Relaxed structures from a DFT study of B at the coincidence interface of Rh(111) with N-terminated TiN(111)

They can include metastable forms and reference structures, such as a clean host or a free molecule. Learned potentials proposed many of the starting structures, and made any amorphous part.

A periodic cell (BN52Rh96Ti39), relaxed in r2SCAN with the first 42 atoms held:
188
Lattice="10.7495 0 0 -5.3747 9.3093 0 -5.3747 3.1031 21.6533" pbc="T T T"
Ti 5.374 3.112 17.783
Ti -2.484 3.81 17.783
Ti 0.38 4.551 17.793
Ti 3.301 5.223 17.793
Ti -4.519 5.936 17.786
Ti -1.626 6.723 17.834
Ti 1.259 7.416 17.793
Ti -6.606 8.067 17.834
Ti -0.823 9.596 17.786
Ti -8.7 10.267 17.783
Ti -5.842 10.967 17.786
Ti -2.952 11.709 17.834
Ti -3.728 8.833 17.927
N 0.761 2.892 18.72
N 3.7 3.566 18.724
N -1.254 5.034 18.724
N 1.647 5.73 18.673
N -6.202 6.382 18.72
N -0.368 7.916 18.72
N 2.494 8.59 18.724
N -3.282 7.118 18.843
N -5.437 9.304 18.843
N -2.466 10.077 18.843
N -4.146 4.289 18.853
N 0.416 10.743 18.853
N -7.455 11.467 18.853
Rh -2.357 3.338 20.601
Rh 0.396 3.372 20.629
Rh 3.08 3.438 20.626
Rh -5.03 3.458 20.601
Rh -1.055 5.634 20.626
Rh -6.436 5.826 20.629
Rh -3.788 5.757 20.551
Rh -2.447 7.959 20.623
Rh 0.23 7.992 20.629
Rh -7.835 8.117 20.626
Rh -5.126 8.16 20.623
Rh -1.035 10.319 20.551
Rh -9.172 10.393 20.601
Rh -6.362 10.422 20.551
Rh -3.612 10.38 20.623
Rh 1.647 5.73 20.652
Rh 2.972 1.826 1.133
Rh 0.289 1.86 1.134
Rh 4.318 4.14 1.149
Rh -1.065 4.211 1.149
Rh 1.61 4.164 1.128
Rh -2.398 6.532 1.132
Rh 0.307 6.545 1.127
Rh 3.021 6.481 1.127
Rh 5.676 6.489 1.133
Rh -1.028 8.841 1.134
Rh 1.686 8.838 1.149
Rh 4.363 8.83 1.132
Rh 5.684 1.845 1.153
Rh 8.367 1.859 1.153
Rh 7.013 4.175 1.153
Rh -3.729 8.834 1.155
Rh -1.037 1.07 3.321
Rh 1.644 1.075 3.321
Rh 4.327 1.075 3.322
Rh 7.022 1.069 3.33
Rh -2.38 3.409 3.329
Rh 0.306 3.405 3.32
Rh 2.981 3.403 3.331
Rh 5.67 3.406 3.329
Rh -3.726 5.738 3.322
Rh -1.039 5.739 3.331
Rh 1.646 5.731 3.326
Rh 4.331 5.734 3.319
Rh -5.07 8.057 3.321
Rh -2.385 8.06 3.321
Rh 0.301 8.053 3.319
Rh 2.995 8.051 3.331
Rh -1.042 2.631 5.508
Rh 1.641 2.623 5.519
Rh 4.329 2.633 5.514
Rh 7.02 2.627 5.506
Rh -2.38 4.954 5.513
Rh 0.302 4.953 5.509
Rh 2.989 4.955 5.51
Rh 5.673 4.952 5.508
Rh -3.727 7.283 5.524
Rh -1.042 7.288 5.519
Rh 1.645 7.282 5.509
Rh 4.337 7.28 5.519
Rh -5.073 9.607 5.524
Rh -2.388 9.611 5.524
Rh 0.305 9.608 5.508
Rh 2.985 9.605 5.515
Rh 0.325 1.834 7.717
Rh 5.57 1.817 7.671
Rh 8.448 1.778 7.671
Rh 2.969 1.872 7.713
Rh -1.007 4.162 7.709
Rh 1.651 4.186 7.697
Rh 4.329 4.221 7.709
Rh -3.708 4.29 7.671
Rh -2.358 6.514 7.714
Rh 0.302 6.501 7.698
Rh 2.981 6.51 7.698
Rh 5.682 6.537 7.717
Rh -3.729 8.834 7.688
Rh -1.07 8.824 7.716
Rh 1.612 8.812 7.71
Rh 4.326 8.806 7.713
B 7.02 2.628 8.842
Rh 0.387 3.347 9.886
Rh 3.045 3.465 9.886
Rh -1.016 5.65 9.886
Rh 1.646 5.731 9.862
Rh -3.67 5.775 9.949
Rh 4.34 5.836 9.886
Rh -2.416 8.021 9.911
Rh 0.208 8.013 9.886
Rh -5.093 8.108 9.912
Rh 2.907 8.076 9.887
Rh -6.411 10.316 9.947
Rh -3.681 10.38 9.912
Rh -1.108 10.416 9.946
Rh -2.263 3.328 10.066
Rh 5.681 3.551 10.065
Rh 1.517 10.318 10.067
N -2.021 2.157 11.746
N -4.174 4.342 11.745
N -3.307 7.17 11.664
N -5.381 9.301 11.665
N -2.496 10.031 11.663
N 0.387 10.695 11.746
N 0.792 2.876 11.801
N 3.674 3.546 11.796
N -1.259 5.068 11.796
N 1.647 5.731 11.844
N 4.545 6.418 11.801
N -0.397 7.898 11.801
N 2.525 8.579 11.797
Ti 4.11 1.859 12.744
Ti 7.022 2.628 12.653
Ti -0.842 3.398 12.727
Ti 2.038 4.045 12.723
Ti 4.911 4.743 12.726
Ti -2.938 5.533 12.745
Ti -0.009 6.235 12.725
Ti 2.91 6.914 12.725
Ti -4.974 7.649 12.735
Ti -2.08 8.347 12.735
Ti 0.869 9.053 12.728
Ti -6.983 9.8 12.745
Ti -4.131 10.505 12.733
N 5.37 3.099 14.045
N -2.495 3.822 14.044
N 2.065 10.272 14.046
N 2.468 2.378 14.07
N 0.405 4.537 14.09
N 3.3 5.251 14.09
N -4.551 5.981 14.065
N -1.667 6.695 14.07
N 1.235 7.402 14.09
N -6.61 8.118 14.07
N -3.728 8.833 14.057
N -0.846 9.548 14.065
N -5.787 10.973 14.066
Ti -4.144 4.286 15.248
Ti 0.418 10.748 15.248
Ti -7.46 11.469 15.248
Ti 0.803 2.846 15.267
Ti 3.716 3.554 15.267
Ti -1.273 5.027 15.267
Ti 1.647 5.73 15.26
Ti -6.184 6.441 15.266
Ti -3.311 7.181 15.289
Ti -0.428 7.904 15.266
Ti 2.497 8.611 15.267
Ti -5.367 9.298 15.288
Ti -2.504 10.021 15.289
N 2.057 4.054 16.438
N -0.011 6.213 16.438
N 2.893 6.925 16.438
N -3.728 2.627 16.468
N -0.845 3.341 16.457
N 4.961 4.768 16.457
N -2.906 5.486 16.47
N -4.96 7.645 16.501
N -2.083 8.36 16.501
N 0.823 9.082 16.457
N -7.038 9.796 16.47
N -4.142 10.494 16.501
N -1.241 11.219 16.471

A periodic cell (BN52Rh96Ti39), relaxed in r2SCAN with the first 42 atoms held:
188
Lattice="10.7495 0 0 -5.3747 9.3093 0 -5.3747 3.1031 21.6533" pbc="T T T"
Ti 5.374 3.112 17.783
Ti -2.484 3.81 17.783
Ti 0.38 4.551 17.793
Ti 3.301 5.223 17.793
Ti -4.519 5.936 17.786
Ti -1.626 6.723 17.834
Ti 1.259 7.416 17.793
Ti -6.606 8.067 17.834
Ti -0.823 9.596 17.786
Ti -8.7 10.267 17.783
Ti -5.842 10.967 17.786
Ti -2.952 11.709 17.834
Ti -3.728 8.833 17.927
N 0.761 2.892 18.72
N 3.7 3.566 18.724
N -1.254 5.034 18.724
N 1.647 5.73 18.673
N -6.202 6.382 18.72
N -0.368 7.916 18.72
N 2.494 8.59 18.724
N -3.282 7.118 18.843
N -5.437 9.304 18.843
N -2.466 10.077 18.843
N -4.146 4.289 18.853
N 0.416 10.743 18.853
N -7.455 11.467 18.853
Rh -2.357 3.338 20.601
Rh 0.396 3.372 20.629
Rh 3.08 3.438 20.626
Rh -5.03 3.458 20.601
Rh -1.055 5.634 20.626
Rh -6.436 5.826 20.629
Rh -3.788 5.757 20.551
Rh -2.447 7.959 20.623
Rh 0.23 7.992 20.629
Rh -7.835 8.117 20.626
Rh -5.126 8.16 20.623
Rh -1.035 10.319 20.551
Rh -9.172 10.393 20.601
Rh -6.362 10.422 20.551
Rh -3.612 10.38 20.623
Rh 1.647 5.73 20.652
Rh 2.973 1.826 1.132
Rh 0.289 1.861 1.129
Rh 4.319 4.14 1.15
Rh -1.063 4.209 1.146
Rh 1.61 4.16 1.127
Rh -2.398 6.53 1.131
Rh 0.307 6.545 1.127
Rh 3.024 6.48 1.128
Rh 5.678 6.487 1.133
Rh -1.027 8.841 1.132
Rh 1.687 8.839 1.148
Rh 4.364 8.831 1.132
Rh 5.685 1.845 1.153
Rh 8.369 1.857 1.153
Rh 7.015 4.174 1.153
Rh -3.73 8.834 1.153
Rh -1.036 1.067 3.322
Rh 1.643 1.072 3.317
Rh 4.327 1.076 3.318
Rh 7.027 1.071 3.33
Rh -2.38 3.408 3.332
Rh 0.307 3.403 3.319
Rh 2.985 3.405 3.332
Rh 5.674 3.406 3.33
Rh -3.724 5.734 3.327
Rh -1.038 5.733 3.328
Rh 1.65 5.73 3.319
Rh 4.334 5.732 3.321
Rh 2.997 8.048 3.327
Rh -5.07 8.053 3.321
Rh -2.386 8.056 3.314
Rh 0.305 8.05 3.312
Rh -1.04 2.62 5.508
Rh 1.639 2.624 5.516
Rh 4.325 2.626 5.514
Rh 7.03 2.625 5.518
Rh -2.387 4.949 5.523
Rh 0.3 4.94 5.503
Rh 2.996 4.952 5.51
Rh 5.686 4.952 5.516
Rh -3.727 7.281 5.525
Rh -1.037 7.272 5.505
Rh 1.639 7.273 5.499
Rh 4.34 7.279 5.522
Rh -5.074 9.607 5.519
Rh -2.393 9.617 5.509
Rh 0.299 9.615 5.491
Rh 2.993 9.621 5.517
Rh -1.143 8.784 7.646
Rh 1.698 8.784 7.643
Rh 0.318 1.831 7.712
Rh 8.382 1.823 7.731
Rh 2.973 1.88 7.713
Rh 5.661 1.976 7.67
Rh -1.012 4.147 7.697
Rh -3.681 4.204 7.73
Rh 1.656 4.183 7.697
Rh 4.341 4.229 7.711
Rh -2.371 6.487 7.718
Rh 0.302 6.474 7.695
Rh 2.988 6.499 7.702
Rh 5.695 6.531 7.716
Rh -3.742 8.835 7.694
Rh 4.336 8.826 7.714
B 0.277 9.624 8.832
Rh -2.312 3.314 9.883
Rh 0.383 3.347 9.892
Rh 3.062 3.484 9.89
Rh 5.742 3.548 9.919
Rh -1.029 5.621 9.884
Rh -3.664 5.721 9.939
Rh 1.651 5.727 9.864
Rh 4.352 5.829 9.894
Rh -2.454 7.996 9.927
Rh -5.104 8.123 9.92
Rh 2.93 8.078 9.9
Rh -6.443 10.35 9.937
Rh -3.686 10.377 9.899
Rh 0.211 7.94 9.977
Rh 1.591 10.449 10.098
Rh -1.126 10.484 10.053
N -2.041 2.168 11.696
N -4.176 4.331 11.703
N -3.31 7.173 11.677
N -5.377 9.304 11.673
N -2.501 10.034 11.682
N 0.793 2.871 11.797
N 3.661 3.543 11.806
N -1.259 5.081 11.804
N 1.641 5.731 11.849
N 4.547 6.423 11.8
N -0.412 7.895 11.848
N 2.536 8.565 11.803
N 0.39 10.714 11.771
Ti 7.023 2.643 12.661
Ti -0.858 3.394 12.686
Ti 2.031 4.046 12.727
Ti 4.915 4.736 12.693
Ti -2.945 5.525 12.736
Ti 2.91 6.906 12.731
Ti -4.975 7.649 12.741
Ti 0.874 9.064 12.713
Ti -6.987 9.802 12.732
Ti -4.14 10.506 12.741
Ti 4.107 1.87 12.77
Ti -0.012 6.229 12.75
Ti -2.092 8.35 12.755
N 5.37 3.108 14.046
N -2.496 3.822 14.036
N 2.065 10.273 14.041
N 2.464 2.38 14.078
N 0.399 4.535 14.089
N 3.301 5.25 14.091
N -4.552 5.979 14.061
N -1.674 6.694 14.08
N 1.237 7.403 14.097
N -6.61 8.121 14.071
N -3.731 8.836 14.066
N -0.847 9.55 14.078
N -5.794 10.975 14.058
Ti -4.15 4.288 15.245
Ti -7.458 11.471 15.241
Ti 0.799 2.851 15.265
Ti 3.717 3.558 15.267
Ti -1.277 5.024 15.265
Ti 1.647 5.731 15.266
Ti -6.185 6.439 15.264
Ti -3.311 7.181 15.293
Ti -0.427 7.908 15.272
Ti 2.497 8.614 15.265
Ti -5.369 9.298 15.291
Ti -2.509 10.025 15.299
Ti 0.42 10.749 15.252
N 2.055 4.056 16.439
N -0.011 6.212 16.438
N 2.893 6.925 16.438
N -3.728 2.629 16.466
N -0.847 3.341 16.457
N 4.961 4.769 16.458
N -2.908 5.485 16.471
N -4.962 7.645 16.502
N -2.085 8.36 16.504
N 0.823 9.084 16.459
N -7.04 9.797 16.469
N -4.145 10.495 16.503
N -1.241 11.221 16.472

A periodic cell (BN52Rh96Ti39), relaxed in r2SCAN with the first 42 atoms held:
188
Lattice="10.7495 0 0 -5.3747 9.3093 0 -5.3747 3.1031 21.6533" pbc="T T T"
Ti 5.374 3.112 17.783
Ti -2.484 3.81 17.783
Ti 0.38 4.551 17.793
Ti 3.301 5.223 17.793
Ti -4.519 5.936 17.786
Ti -1.626 6.723 17.834
Ti 1.259 7.416 17.793
Ti -6.606 8.067 17.834
Ti -0.823 9.596 17.786
Ti -8.7 10.267 17.783
Ti -5.842 10.967 17.786
Ti -2.952 11.709 17.834
Ti -3.728 8.833 17.927
N 0.761 2.892 18.72
N 3.7 3.566 18.724
N -1.254 5.034 18.724
N 1.647 5.73 18.673
N -6.202 6.382 18.72
N -0.368 7.916 18.72
N 2.494 8.59 18.724
N -3.282 7.118 18.843
N -5.437 9.304 18.843
N -2.466 10.077 18.843
N -4.146 4.289 18.853
N 0.416 10.743 18.853
N -7.455 11.467 18.853
Rh -2.357 3.338 20.601
Rh 0.396 3.372 20.629
Rh 3.08 3.438 20.626
Rh -5.03 3.458 20.601
Rh -1.055 5.634 20.626
Rh -6.436 5.826 20.629
Rh -3.788 5.757 20.551
Rh -2.447 7.959 20.623
Rh 0.23 7.992 20.629
Rh -7.835 8.117 20.626
Rh -5.126 8.16 20.623
Rh -1.035 10.319 20.551
Rh -9.172 10.393 20.601
Rh -6.362 10.422 20.551
Rh -3.612 10.38 20.623
Rh 1.647 5.73 20.652
Rh 2.978 1.827 1.131
Rh 0.291 1.86 1.131
Rh 4.322 4.14 1.146
Rh -1.062 4.211 1.148
Rh 1.613 4.163 1.127
Rh -2.396 6.53 1.131
Rh 0.31 6.547 1.127
Rh 3.026 6.482 1.127
Rh 5.68 6.488 1.131
Rh -1.024 8.842 1.133
Rh 1.688 8.84 1.149
Rh 4.365 8.831 1.132
Rh 5.687 1.847 1.151
Rh 8.37 1.858 1.153
Rh 7.015 4.175 1.15
Rh -3.727 8.834 1.152
Rh -1.035 1.073 3.32
Rh 1.652 1.077 3.312
Rh 4.337 1.075 3.323
Rh 7.027 1.07 3.333
Rh -2.375 3.411 3.329
Rh 0.312 3.41 3.313
Rh 2.99 3.408 3.326
Rh 5.68 3.406 3.333
Rh -3.717 5.734 3.324
Rh -1.03 5.738 3.331
Rh 1.651 5.732 3.321
Rh 4.334 5.732 3.316
Rh 2.997 8.049 3.329
Rh -5.065 8.054 3.314
Rh -2.376 8.059 3.314
Rh 0.309 8.052 3.319
Rh -1.045 2.623 5.503
Rh 1.666 2.625 5.499
Rh 4.351 2.63 5.515
Rh 7.025 2.63 5.519
Rh 5.691 4.95 5.511
Rh -2.382 4.954 5.52
Rh 0.307 4.953 5.511
Rh 3.002 4.953 5.507
Rh -3.727 7.271 5.51
Rh -1.035 7.289 5.52
Rh 1.652 7.287 5.513
Rh 4.349 7.273 5.515
Rh -5.064 9.606 5.497
Rh -2.37 9.62 5.509
Rh 0.309 9.615 5.51
Rh 2.992 9.621 5.516
Rh 0.327 1.932 7.639
Rh -3.636 8.784 7.634
Rh 8.346 1.828 7.713
Rh 3.023 1.88 7.713
Rh 5.663 1.883 7.708
Rh -3.686 4.199 7.717
Rh -1.018 4.171 7.701
Rh 1.669 4.193 7.7
Rh 4.354 4.216 7.7
Rh -2.36 6.488 7.72
Rh 0.307 6.502 7.699
Rh 2.984 6.496 7.702
Rh 5.698 6.51 7.722
Rh -1.045 8.838 7.722
Rh 1.61 8.826 7.705
Rh 4.258 8.784 7.669
B -5.04 9.623 8.84
Rh -2.331 3.319 9.872
Rh 0.373 3.359 9.906
Rh 3.073 3.459 9.89
Rh 5.751 3.499 9.891
Rh -1.016 5.64 9.895
Rh 1.645 5.72 9.869
Rh 4.336 5.803 9.887
Rh -2.398 7.988 9.926
Rh 0.218 8.022 9.9
Rh 2.874 8.063 9.906
Rh 1.548 10.39 9.885
Rh -0.988 10.458 9.912
Rh -3.656 5.69 9.952
Rh -6.544 10.369 10.038
Rh -3.564 10.427 10.019
Rh -5.103 8.042 10.071
N -2.034 2.176 11.713
N -4.181 4.34 11.682
N -3.321 7.177 11.678
N -2.51 10.009 11.739
N 0.378 10.698 11.676
N 0.79 2.871 11.806
N 3.659 3.543 11.807
N -1.258 5.08 11.805
N 1.645 5.733 11.85
N 4.553 6.435 11.794
N -0.413 7.897 11.8
N 2.526 8.572 11.81
N -5.387 9.299 11.76
Ti 7.007 2.631 12.603
Ti 4.111 1.864 12.731
Ti -0.855 3.401 12.702
Ti 2.029 4.048 12.73
Ti 4.913 4.744 12.689
Ti -2.942 5.524 12.734
Ti -0.01 6.24 12.732
Ti 2.912 6.913 12.733
Ti 0.86 9.063 12.691
Ti -4.972 7.644 12.8
Ti -2.088 8.346 12.753
Ti -7.006 9.803 12.761
Ti -4.153 10.507 12.771
N 5.371 3.102 14.027
N -2.5 3.82 14.031
N 2.053 10.276 14.033
N 2.465 2.38 14.081
N 0.399 4.539 14.091
N 3.301 5.25 14.087
N -4.552 5.972 14.067
N -1.672 6.693 14.076
N 1.231 7.407 14.089
N -6.619 8.118 14.087
N -3.731 8.831 14.089
N -0.844 9.552 14.065
N -5.799 10.977 14.079
Ti -4.149 4.287 15.236
Ti 0.419 10.749 15.237
Ti -7.467 11.476 15.242
Ti 0.795 2.854 15.274
Ti 3.716 3.554 15.262
Ti -1.276 5.028 15.263
Ti 1.643 5.731 15.262
Ti -6.19 6.431 15.273
Ti -3.309 7.176 15.305
Ti -0.426 7.906 15.267
Ti 2.49 8.61 15.266
Ti -5.376 9.298 15.309
Ti -2.507 10.023 15.3
N 2.056 4.056 16.438
N -0.012 6.213 16.437
N 2.889 6.924 16.439
N -3.732 2.628 16.464
N -0.85 3.342 16.458
N 4.961 4.766 16.458
N -2.908 5.482 16.471
N -4.963 7.643 16.507
N -2.083 8.36 16.505
N 0.819 9.085 16.456
N -7.046 9.798 16.472
N -4.144 10.496 16.507
N -1.24 11.221 16.469

A periodic cell (BN52Rh96Ti39), relaxed in r2SCAN with the first 42 atoms held:
188
Lattice="10.7495 0 0 -5.3747 9.3093 0 -5.3747 3.1031 21.6533" pbc="T T T"
Ti 5.374 3.112 17.783
Ti -2.484 3.81 17.783
Ti 0.38 4.551 17.793
Ti 3.301 5.223 17.793
Ti -4.519 5.936 17.786
Ti -1.626 6.723 17.834
Ti 1.259 7.416 17.793
Ti -6.606 8.067 17.834
Ti -0.823 9.596 17.786
Ti -8.7 10.267 17.783
Ti -5.842 10.967 17.786
Ti -2.952 11.709 17.834
Ti -3.728 8.833 17.927
N 0.761 2.892 18.72
N 3.7 3.566 18.724
N -1.254 5.034 18.724
N 1.647 5.73 18.673
N -6.202 6.382 18.72
N -0.368 7.916 18.72
N 2.494 8.59 18.724
N -3.282 7.118 18.843
N -5.437 9.304 18.843
N -2.466 10.077 18.843
N -4.146 4.289 18.853
N 0.416 10.743 18.853
N -7.455 11.467 18.853
Rh -2.357 3.338 20.601
Rh 0.396 3.372 20.629
Rh 3.08 3.438 20.626
Rh -5.03 3.458 20.601
Rh -1.055 5.634 20.626
Rh -6.436 5.826 20.629
Rh -3.788 5.757 20.551
Rh -2.447 7.959 20.623
Rh 0.23 7.992 20.629
Rh -7.835 8.117 20.626
Rh -5.126 8.16 20.623
Rh -1.035 10.319 20.551
Rh -9.172 10.393 20.601
Rh -6.362 10.422 20.551
Rh -3.612 10.38 20.623
Rh 1.647 5.73 20.652
Rh 2.972 1.83 1.131
Rh 0.287 1.863 1.133
Rh 4.318 4.145 1.149
Rh -1.066 4.214 1.148
Rh 1.608 4.166 1.127
Rh -2.401 6.534 1.128
Rh 3.022 6.486 1.127
Rh 5.677 6.493 1.13
Rh 0.305 6.551 1.127
Rh -1.029 8.845 1.133
Rh 1.685 8.843 1.149
Rh 4.361 8.835 1.133
Rh 5.684 1.85 1.153
Rh 8.366 1.862 1.154
Rh 7.013 4.181 1.15
Rh -3.731 8.836 1.152
Rh -1.044 1.076 3.323
Rh 1.643 1.079 3.313
Rh 4.329 1.082 3.321
Rh 7.02 1.076 3.335
Rh -2.383 3.414 3.331
Rh 0.302 3.415 3.314
Rh 2.983 3.413 3.324
Rh 5.674 3.412 3.331
Rh -3.725 5.744 3.323
Rh -1.038 5.747 3.327
Rh 1.645 5.741 3.318
Rh 4.329 5.743 3.316
Rh -5.074 8.064 3.319
Rh -2.383 8.067 3.316
Rh 0.303 8.061 3.319
Rh 2.99 8.058 3.332
Rh -1.05 2.638 5.508
Rh 1.641 2.632 5.491
Rh 4.346 2.647 5.51
Rh 7.022 2.636 5.521
Rh -2.395 4.965 5.516
Rh 0.287 4.96 5.505
Rh 3.005 4.963 5.501
Rh 5.69 4.969 5.504
Rh -3.731 7.286 5.516
Rh -1.047 7.294 5.515
Rh 1.642 7.297 5.513
Rh 4.335 7.29 5.515
Rh -5.071 9.607 5.514
Rh -2.395 9.607 5.513
Rh 0.297 9.624 5.513
Rh 2.986 9.622 5.527
Rh 3.084 1.818 7.639
Rh 1.65 4.278 7.641
Rh 0.224 1.797 7.661
Rh 8.34 1.826 7.722
Rh 5.663 1.893 7.725
Rh -3.699 4.217 7.717
Rh -1.042 4.18 7.698
Rh 4.368 4.242 7.696
Rh -2.38 6.513 7.711
Rh 0.286 6.526 7.7
Rh 2.985 6.534 7.703
Rh 5.687 6.548 7.715
Rh -3.737 8.826 7.697
Rh -1.069 8.827 7.721
Rh 1.602 8.839 7.701
Rh 4.305 8.828 7.723
B 1.673 2.614 8.828
Rh -2.356 3.33 9.864
Rh 3.125 3.543 9.948
Rh 5.745 3.522 9.895
Rh -1.04 5.675 9.886
Rh 1.634 5.778 9.878
Rh 4.347 5.859 9.888
Rh -2.435 8.005 9.912
Rh 0.203 8.045 9.898
Rh -5.124 8.139 9.91
Rh 2.887 8.104 9.892
Rh 1.535 10.41 9.892
Rh 0.284 3.418 10.022
Rh -3.681 5.725 9.958
Rh -3.673 10.316 10.05
Rh -6.52 10.371 9.992
Rh -1.017 10.46 9.972
N -2.016 2.155 11.684
N -4.175 4.333 11.687
N -3.307 7.17 11.673
N -5.373 9.294 11.685
N -2.489 10.023 11.719
N 0.382 10.691 11.681
N -1.244 5.065 11.798
N 4.548 6.42 11.804
N -0.404 7.894 11.802
N 2.532 8.566 11.808
N 0.797 2.86 11.859
N 3.666 3.54 11.853
N 1.648 5.731 11.853
Ti 7.026 2.62 12.596
Ti -0.858 3.388 12.735
Ti 4.928 4.737 12.703
Ti -2.93 5.515 12.727
Ti -0.008 6.236 12.735
Ti 2.915 6.91 12.733
Ti -4.97 7.643 12.74
Ti -2.076 8.342 12.747
Ti 0.871 9.059 12.697
Ti -6.986 9.796 12.744
Ti 4.122 1.857 12.759
Ti 2.033 4.053 12.752
Ti -4.133 10.499 12.777
N 5.379 3.097 14.036
N -2.499 3.813 14.03
N 2.06 10.272 14.027
N 2.471 2.373 14.094
N 0.401 4.539 14.1
N 3.304 5.249 14.097
N -4.546 5.973 14.059
N -1.668 6.688 14.071
N 1.236 7.404 14.091
N -6.609 8.116 14.074
N -3.728 8.825 14.076
N -0.841 9.545 14.067
N -5.796 10.966 14.075
Ti -4.143 4.279 15.236
Ti 0.424 10.745 15.239
Ti -7.464 11.466 15.242
Ti 0.798 2.845 15.28
Ti 3.719 3.552 15.271
Ti -1.272 5.026 15.266
Ti 1.645 5.731 15.267
Ti -6.183 6.434 15.267
Ti -3.31 7.173 15.293
Ti -0.424 7.905 15.267
Ti 2.494 8.61 15.262
Ti -5.371 9.294 15.298
Ti -2.503 10.017 15.303
N 2.058 4.054 16.442
N -0.011 6.211 16.439
N 2.893 6.924 16.438
N -3.728 2.626 16.465
N -0.848 3.339 16.459
N 4.964 4.766 16.456
N -2.907 5.482 16.47
N -4.96 7.641 16.503
N -2.082 8.357 16.504
N 0.824 9.082 16.456
N -7.041 9.795 16.47
N -4.143 10.492 16.507
N -1.237 11.217 16.471
